Relaxed structures from a DFT study of the reaction ZnEt2 → ZnEt* + Et* (dissociative adsorption) on bare Ru(0001)

They can include metastable forms and reference structures, such as a clean host or a free molecule. Learned potentials proposed many of the starting structures, and made any amorphous part.

A slab (C4H10Ru64Zn), relaxed in r2SCAN+rVV10 with the first 32 atoms held:
79
Lattice="10.788 0 0 -5.394 9.3427 0 0 0 25" pbc="T T F"
Ru 0 1.557 6
Ru 2.697 1.557 6
Ru 5.394 1.557 6
Ru 8.091 1.557 6
Ru -1.348 3.893 6
Ru 1.349 3.893 6
Ru 4.046 3.893 6
Ru 6.743 3.893 6
Ru -2.697 6.229 6
Ru 0 6.229 6
Ru 2.697 6.229 6
Ru 5.394 6.229 6
Ru -4.045 8.564 6
Ru -1.348 8.564 6
Ru 1.349 8.564 6
Ru 4.046 8.564 6
Ru 1.349 0.779 8.126
Ru 4.045 0.779 8.126
Ru 6.743 0.779 8.126
Ru 9.44 0.779 8.126
Ru 0 3.114 8.126
Ru 2.697 3.114 8.126
Ru 5.394 3.114 8.126
Ru 8.091 3.114 8.126
Ru -1.348 5.45 8.126
Ru 1.349 5.45 8.126
Ru 4.046 5.45 8.126
Ru 6.743 5.45 8.126
Ru -2.697 7.786 8.126
Ru 0 7.786 8.126
Ru 2.697 7.786 8.126
Ru 5.394 7.786 8.126
Ru 5.39 1.568 10.247
Ru -1.354 3.893 10.248
Ru 1.349 3.89 10.246
Ru -2.696 6.235 10.241
Ru 0 6.223 10.242
Ru 2.696 6.24 10.242
Ru 5.391 6.234 10.25
Ru -1.343 8.558 10.247
Ru -0.001 1.553 10.264
Ru 2.691 1.565 10.257
Ru 8.096 1.564 10.26
Ru 4.046 3.892 10.253
Ru 6.738 3.893 10.25
Ru -4.049 8.57 10.256
Ru 1.342 8.554 10.254
Ru 4.043 8.569 10.255
Ru 1.332 0.788 12.302
Ru 4.043 0.76 12.324
Ru 6.761 0.795 12.306
Ru 9.461 0.787 12.3
Ru -0.004 3.117 12.308
Ru 2.68 3.147 12.302
Ru 5.387 3.154 12.292
Ru 8.106 3.152 12.299
Ru -1.383 5.446 12.304
Ru 1.382 5.444 12.297
Ru 4.034 5.456 12.303
Ru 6.746 5.452 12.299
Ru -2.734 7.76 12.296
Ru 2.711 7.765 12.301
Ru 5.384 7.792 12.305
Ru -0.028 7.856 12.407
H 4.208 0.552 14.196
C -0.396 9.039 14.204
H 6.847 0.999 14.294
Zn 0.05 5.987 14.439
C 6.23 0.268 14.891
H -0.924 8.358 14.883
H 1.523 8.821 15.194
H 5.965 0.876 15.764
C 0.075 5.801 16.39
H -0.025 4.724 16.559
H 2.243 5.922 16.637
H -0.828 6.267 16.796
H 1.403 7.425 16.996
C 1.331 6.338 17.073
H 1.344 6.096 18.141

A slab (C4H10Ru64Zn), relaxed in r2SCAN+rVV10 with the first 32 atoms held:
79
Lattice="10.788 0 0 -5.394 9.3427 0 0 0 25" pbc="T T F"
Ru 0 1.557 6
Ru 2.697 1.557 6
Ru 5.394 1.557 6
Ru 8.091 1.557 6
Ru -1.348 3.893 6
Ru 1.349 3.893 6
Ru 4.046 3.893 6
Ru 6.743 3.893 6
Ru -2.697 6.229 6
Ru 0 6.229 6
Ru 2.697 6.229 6
Ru 5.394 6.229 6
Ru -4.045 8.564 6
Ru -1.348 8.564 6
Ru 1.349 8.564 6
Ru 4.046 8.564 6
Ru 1.349 0.779 8.126
Ru 4.045 0.779 8.126
Ru 6.743 0.779 8.126
Ru 9.44 0.779 8.126
Ru 0 3.114 8.126
Ru 2.697 3.114 8.126
Ru 5.394 3.114 8.126
Ru 8.091 3.114 8.126
Ru -1.348 5.45 8.126
Ru 1.349 5.45 8.126
Ru 4.046 5.45 8.126
Ru 6.743 5.45 8.126
Ru -2.697 7.786 8.126
Ru 0 7.786 8.126
Ru 2.697 7.786 8.126
Ru 5.394 7.786 8.126
Ru 5.391 1.554 10.243
Ru 1.348 3.893 10.22
Ru 6.741 3.9 10.241
Ru 2.687 6.221 10.248
Ru 5.394 6.232 10.244
Ru 1.346 8.573 10.247
Ru -0.006 1.56 10.255
Ru 2.701 1.555 10.251
Ru 8.088 1.559 10.255
Ru -1.346 3.895 10.253
Ru 4.041 3.897 10.257
Ru -2.696 6.234 10.262
Ru 0.005 6.223 10.254
Ru -4.044 8.561 10.255
Ru -1.355 8.574 10.264
Ru 4.048 8.573 10.263
Ru 1.352 0.788 12.301
Ru 4.033 0.81 12.311
Ru 6.743 0.811 12.299
Ru 9.441 0.802 12.305
Ru 0.012 3.112 12.295
Ru 2.666 3.114 12.307
Ru 5.416 3.105 12.314
Ru 8.068 3.114 12.298
Ru -1.381 5.43 12.304
Ru 4.057 5.467 12.31
Ru 6.729 5.455 12.308
Ru -2.715 7.795 12.305
Ru 0.001 7.768 12.329
Ru 2.734 7.801 12.287
Ru 5.396 7.781 12.302
Ru 1.332 5.513 12.37
C 0.878 6.596 14.189
H 0.277 7.591 14.195
Zn 4.056 3.829 14.44
H 1.825 6.937 14.633
H -0.871 5.419 14.787
C 0.125 5.694 15.168
H 0.67 4.764 15.343
H -0.026 6.195 16.132
C 3.925 3.996 16.387
H 2.894 5.916 16.471
H 4.646 6.055 16.499
H 3.064 3.402 16.71
H 4.818 3.52 16.804
C 3.807 5.447 16.846
H 3.78 5.525 17.938

A slab (C4H10Ru64Zn), relaxed in r2SCAN+rVV10 with the first 32 atoms held:
79
Lattice="10.788 0 0 -5.394 9.3427 0 0 0 25" pbc="T T F"
Ru 0 1.557 6
Ru 2.697 1.557 6
Ru 5.394 1.557 6
Ru 8.091 1.557 6
Ru -1.348 3.893 6
Ru 1.349 3.893 6
Ru 4.046 3.893 6
Ru 6.743 3.893 6
Ru -2.697 6.229 6
Ru 0 6.229 6
Ru 2.697 6.229 6
Ru 5.394 6.229 6
Ru -4.045 8.564 6
Ru -1.348 8.564 6
Ru 1.349 8.564 6
Ru 4.046 8.564 6
Ru 1.349 0.779 8.126
Ru 4.045 0.779 8.126
Ru 6.743 0.779 8.126
Ru 9.44 0.779 8.126
Ru 0 3.114 8.126
Ru 2.697 3.114 8.126
Ru 5.394 3.114 8.126
Ru 8.091 3.114 8.126
Ru -1.348 5.45 8.126
Ru 1.349 5.45 8.126
Ru 4.046 5.45 8.126
Ru 6.743 5.45 8.126
Ru -2.697 7.786 8.126
Ru 0 7.786 8.126
Ru 2.697 7.786 8.126
Ru 5.394 7.786 8.126
Ru 0.001 1.556 10.25
Ru 2.692 1.556 10.24
Ru -1.35 3.899 10.238
Ru 4.044 3.898 10.24
Ru -2.688 6.224 10.229
Ru -0.008 6.226 10.239
Ru 5.39 1.56 10.259
Ru 8.088 1.554 10.253
Ru 1.344 3.893 10.257
Ru 6.737 3.892 10.261
Ru 2.701 6.23 10.251
Ru 5.389 6.227 10.261
Ru -4.045 8.567 10.262
Ru -1.352 8.568 10.26
Ru 1.35 8.568 10.253
Ru 4.044 8.564 10.256
Ru 1.337 0.797 12.307
Ru 4.04 0.803 12.299
Ru 6.733 0.783 12.302
Ru 9.449 0.788 12.303
Ru -0.029 3.117 12.312
Ru 2.718 3.102 12.312
Ru 5.369 3.107 12.3
Ru 8.098 3.082 12.294
Ru 6.743 5.438 12.33
Ru 1.33 5.478 12.304
Ru 4.024 5.45 12.305
Ru -2.685 7.791 12.332
Ru 0.03 7.797 12.294
Ru 2.694 7.774 12.303
Ru 5.354 7.808 12.297
Ru -1.368 5.46 12.381
C -2.601 6.159 14.012
H 7.101 5.754 14.158
H -2.765 7.3 14.174
Zn 1.386 3.855 14.433
H -1.821 4.635 15.344
C -1.911 5.722 15.313
H -0.908 6.149 15.374
H 1.594 6.404 16.123
H 3.177 5.651 16.193
H -2.482 6.049 16.188
C 1.532 4.227 16.351
C 2.162 5.597 16.596
H 2.133 3.428 16.794
H 0.531 4.161 16.787
H 2.223 5.827 17.665

A slab (C4H10Ru64Zn), relaxed in r2SCAN+rVV10 with the first 32 atoms held:
79
Lattice="10.788 0 0 -5.394 9.3427 0 0 0 25" pbc="T T F"
Ru 0 1.557 6
Ru 2.697 1.557 6
Ru 5.394 1.557 6
Ru 8.091 1.557 6
Ru -1.348 3.893 6
Ru 1.349 3.893 6
Ru 4.046 3.893 6
Ru 6.743 3.893 6
Ru -2.697 6.229 6
Ru 0 6.229 6
Ru 2.697 6.229 6
Ru 5.394 6.229 6
Ru -4.045 8.564 6
Ru -1.348 8.564 6
Ru 1.349 8.564 6
Ru 4.046 8.564 6
Ru 1.349 0.779 8.126
Ru 4.045 0.779 8.126
Ru 6.743 0.779 8.126
Ru 9.44 0.779 8.126
Ru 0 3.114 8.126
Ru 2.697 3.114 8.126
Ru 5.394 3.114 8.126
Ru 8.091 3.114 8.126
Ru -1.348 5.45 8.126
Ru 1.349 5.45 8.126
Ru 4.046 5.45 8.126
Ru 6.743 5.45 8.126
Ru -2.697 7.786 8.126
Ru 0 7.786 8.126
Ru 2.697 7.786 8.126
Ru 5.394 7.786 8.126
Ru -0.005 1.557 10.242
Ru 2.69 1.554 10.238
Ru 4.05 3.898 10.244
Ru 6.732 3.892 10.249
Ru 0 6.232 10.22
Ru 2.7 6.226 10.249
Ru 8.084 1.547 10.262
Ru 5.392 1.56 10.252
Ru -1.346 3.905 10.251
Ru 1.339 3.894 10.262
Ru -2.691 6.225 10.255
Ru 5.382 6.23 10.263
Ru -4.05 8.559 10.258
Ru -1.35 8.558 10.252
Ru 1.342 8.569 10.257
Ru 4.047 8.568 10.257
Ru 1.338 0.784 12.308
Ru 4.034 0.795 12.299
Ru 6.718 0.751 12.302
Ru 9.449 0.763 12.297
Ru 0.01 3.1 12.307
Ru 2.716 3.095 12.311
Ru 5.35 3.102 12.295
Ru 8.091 3.091 12.312
Ru 4.011 5.444 12.309
Ru 1.334 5.478 12.304
Ru 6.758 5.464 12.33
Ru -2.694 7.83 12.296
Ru -0.002 7.774 12.297
Ru 2.691 7.783 12.301
Ru 5.378 7.798 12.302
Ru -1.412 5.434 12.376
C -2.591 5.162 14.179
H 7.092 5.487 14.233
H 7.989 2.908 14.313
Zn 1.461 3.889 14.438
H -2.135 5.961 14.777
C 8.303 3.823 14.894
H -1.461 3.629 15.218
H 7.632 3.77 15.759
H -0.277 5.792 16.165
H 1.366 6.404 16.194
C 1.238 4.231 16.355
C 0.708 5.639 16.615
H 0.574 3.467 16.772
H 2.218 4.087 16.818
H 0.608 5.845 17.686

A slab (C4H10Ru64Zn), relaxed in r2SCAN+rVV10 with the first 32 atoms held:
79
Lattice="10.788 0 0 -5.394 9.3427 0 0 0 25" pbc="T T F"
Ru 0 1.557 6
Ru 2.697 1.557 6
Ru 5.394 1.557 6
Ru 8.091 1.557 6
Ru -1.348 3.893 6
Ru 1.348 3.893 6
Ru 4.045 3.893 6
Ru 6.743 3.893 6
Ru -2.697 6.228 6
Ru 0 6.228 6
Ru 2.697 6.228 6
Ru 5.394 6.228 6
Ru -4.045 8.564 6
Ru -1.348 8.564 6
Ru 1.348 8.564 6
Ru 4.045 8.564 6
Ru 1.348 0.779 8.126
Ru 4.045 0.779 8.126
Ru 6.743 0.779 8.126
Ru 9.44 0.779 8.126
Ru 0 3.114 8.126
Ru 2.697 3.114 8.126
Ru 5.394 3.114 8.126
Ru 8.091 3.114 8.126
Ru -1.348 5.45 8.126
Ru 1.348 5.45 8.126
Ru 4.045 5.45 8.126
Ru 6.743 5.45 8.126
Ru -2.697 7.786 8.126
Ru 0 7.786 8.126
Ru 2.697 7.786 8.126
Ru 5.394 7.786 8.126
Ru -1.362 3.887 10.244
Ru 4.037 3.89 10.246
Ru 2.701 6.233 10.224
Ru -4.038 8.57 10.245
Ru 1.342 8.56 10.241
Ru -0.005 1.55 10.261
Ru 2.691 1.558 10.255
Ru 5.387 1.556 10.254
Ru 8.088 1.562 10.254
Ru 1.35 3.899 10.253
Ru 6.743 3.891 10.254
Ru -2.709 6.232 10.26
Ru 0.005 6.232 10.252
Ru 5.391 6.224 10.254
Ru -1.353 8.563 10.254
Ru 4.037 8.566 10.254
Ru 9.42 0.749 12.308
Ru 1.344 0.762 12.301
Ru 4.037 0.778 12.306
Ru 6.74 0.779 12.303
Ru 0.005 3.118 12.32
Ru 2.728 3.105 12.301
Ru 5.39 3.116 12.305
Ru 8.048 3.094 12.3
Ru 4.032 5.433 12.302
Ru -1.348 5.46 12.319
Ru 6.706 5.453 12.307
Ru -2.717 7.795 12.302
Ru 0.007 7.821 12.3
Ru 2.683 7.786 12.311
Ru 5.404 7.799 12.31
Ru 1.284 5.418 12.358
C 0.097 4.733 14.043
H -0.072 3.604 14.205
H -0.971 5.143 14.201
Zn 4.081 7.047 14.45
H 1.86 4.753 15.316
C 0.857 5.182 15.3
H 0.956 6.268 15.317
H 4.27 4.443 16.069
H 5.862 5.177 16.087
H 0.331 4.867 16.207
C 4.24 6.613 16.353
C 4.867 5.232 16.537
H 3.247 6.665 16.809
H 4.851 7.391 16.82
H 4.974 4.972 17.596
